Relaxed structures from a DFT study of Si in place of Zr at the 180° domain wall on (010) in polar orthorhombic (Pca21) ZrO2

They can include metastable forms and reference structures, such as a clean host or a free molecule. Learned potentials proposed many of the starting structures, and made any amorphous part.

The defect with the wall at one place (O112SiZr55), relaxed in r2SCAN+rVV10:
168
Lattice="5.0826 5.2714 0 -5.0826 5.2714 0 0.0007 0.0002 35.3542" pbc="T T T"
O -1.23 1.383 0.221
O -3.771 6.537 0.221
O 1.311 6.537 0.22
O -1.23 6.655 0.221
Zr 0.073 2.818 1.161
Zr -2.468 5.102 1.16
Zr 2.614 5.102 1.16
Zr 0.073 8.089 1.161
O -3.117 3.317 2.14
O 1.966 3.317 2.14
O -0.576 4.602 2.14
O -0.576 9.874 2.14
O -0.556 1.964 2.905
O -3.098 5.954 2.905
O 1.985 5.954 2.905
O -0.556 7.236 2.905
Zr 0.114 0.172 3.87
Zr 0.114 5.444 3.87
Zr -2.427 7.745 3.869
Zr 2.655 7.745 3.87
O -1.152 3.871 4.855
O -3.693 4.046 4.856
O 1.389 4.046 4.855
O -1.152 9.142 4.855
O -1.149 1.233 5.252
O -1.149 6.504 5.252
O -3.69 6.684 5.252
O 1.392 6.684 5.252
Zr 0.116 2.805 6.226
Zr -2.425 5.112 6.226
Zr 2.658 5.111 6.226
Zr 0.116 8.076 6.227
O -3.119 3.338 7.23
O 1.963 3.337 7.228
O -0.577 4.579 7.228
O -0.579 9.849 7.23
O -0.567 1.942 7.943
O -3.107 5.972 7.943
O 1.975 5.971 7.943
O -0.567 7.215 7.943
Zr 0.135 0.167 8.932
Zr 0.136 5.436 8.931
Zr 2.678 7.749 8.932
Zr -2.406 7.751 8.932
O -1.127 3.858 9.925
O -3.669 4.055 9.932
O 1.415 4.054 9.928
O -1.124 9.132 9.933
O -1.122 1.22 10.314
O -1.122 6.497 10.31
O -3.664 6.691 10.308
O 1.418 6.693 10.308
Zr 0.142 2.799 11.3
Zr -2.397 5.115 11.292
Zr 2.678 5.111 11.297
Zr 0.142 8.071 11.292
O 1.978 3.338 12.306
O -3.116 3.352 12.31
O -0.563 4.577 12.29
O -0.586 9.828 12.332
O -0.558 1.936 13.005
O -3.097 5.987 12.997
O 1.984 5.984 12.993
O -0.551 7.213 13.007
Zr -4.91 5.432 13.997
Zr 0.155 5.431 13.997
Zr -2.357 7.752 14.003
Zr 2.689 7.75 13.998
O -1.102 3.849 14.982
O -3.639 4.08 15.013
O 1.457 4.068 14.984
O -1.074 9.1 15.111
O -1.099 1.194 15.373
O -1.107 6.451 15.362
O -3.634 6.704 15.356
O 1.427 6.7 15.354
Zr 0.168 2.793 16.322
Zr -2.403 5.115 16.383
Zr 2.715 5.099 16.378
Zr 0.18 8.038 16.439
O -3.07 3.288 17.33
O 1.948 3.35 17.343
O -0.651 4.472 17.4
O -0.543 9.846 17.647
O 1.827 5.984 17.942
O -0.453 1.811 18.021
O -0.736 7.12 17.982
O -3.336 5.897 18.073
Si 0.217 0.245 18.863
Zr 2.785 7.61 18.949
Zr 0.091 5.407 19.034
Zr -2.483 7.723 19.057
O -4.051 4.319 19.916
O 1.312 4.106 20.022
O 4.047 6.088 20.028
O -1.285 3.727 20.068
O -1.392 8.83 20.282
O 1.378 1.509 20.435
O -1.147 6.346 20.375
O 1.482 6.757 20.356
Zr -2.58 5.128 21.327
Zr 0.117 2.854 21.432
Zr 2.712 5.094 21.356
Zr 0.09 8.042 21.374
O -3.189 3.377 22.312
O 1.843 3.409 22.437
O -0.679 4.589 22.377
O -0.619 9.839 22.405
O -0.733 1.893 22.993
O -3.209 6.005 23.081
O 1.867 6 23.06
O -0.662 7.234 23.097
Zr 2.553 7.739 24.049
Zr 0.035 0.178 24.089
Zr 0.032 5.445 24.05
Zr -2.501 7.746 24.095
O -1.262 4.004 25.028
O 1.278 9.183 25.019
O 1.28 3.912 25.055
O 3.821 4.022 25.053
O -1.236 1.285 25.435
O 1.309 1.39 25.469
O -1.229 6.533 25.467
O 1.312 6.665 25.463
Zr 0.008 2.826 26.416
Zr -2.522 5.1 26.41
Zr 2.547 5.115 26.412
Zr 0.013 8.089 26.415
O -1.874 3.323 27.393
O -4.412 4.606 27.384
O 0.667 4.609 27.398
O -1.874 8.594 27.395
O 0.656 1.972 28.16
O -1.884 5.955 28.156
O 3.206 5.961 28.151
O 0.66 7.243 28.159
Zr 0.001 0.179 29.12
Zr -0.003 5.452 29.127
Zr -2.543 7.747 29.121
Zr 2.541 7.747 29.126
O 1.271 3.882 30.101
O -1.271 4.043 30.1
O 3.813 4.045 30.099
O 1.271 9.153 30.098
O -1.273 1.408 30.507
O -3.815 6.515 30.509
O 1.269 6.517 30.509
O -1.274 6.682 30.509
Zr 0.005 2.812 31.475
Zr -2.537 5.112 31.475
Zr 2.547 5.111 31.474
Zr 0.005 8.085 31.475
O -1.871 3.321 32.449
O -4.411 4.602 32.45
O 0.671 4.602 32.45
O -1.87 8.593 32.449
O 0.683 1.971 33.218
O -1.858 5.951 33.218
O 3.225 5.951 33.218
O 0.682 7.243 33.218
Zr 0.038 0.184 34.185
Zr 0.038 5.455 34.184
Zr -2.504 7.738 34.185
Zr 2.579 7.738 34.184
O -1.202 3.903 35.135
O -3.743 4.018 35.136
O 1.339 4.018 35.135
O -1.202 9.174 35.135
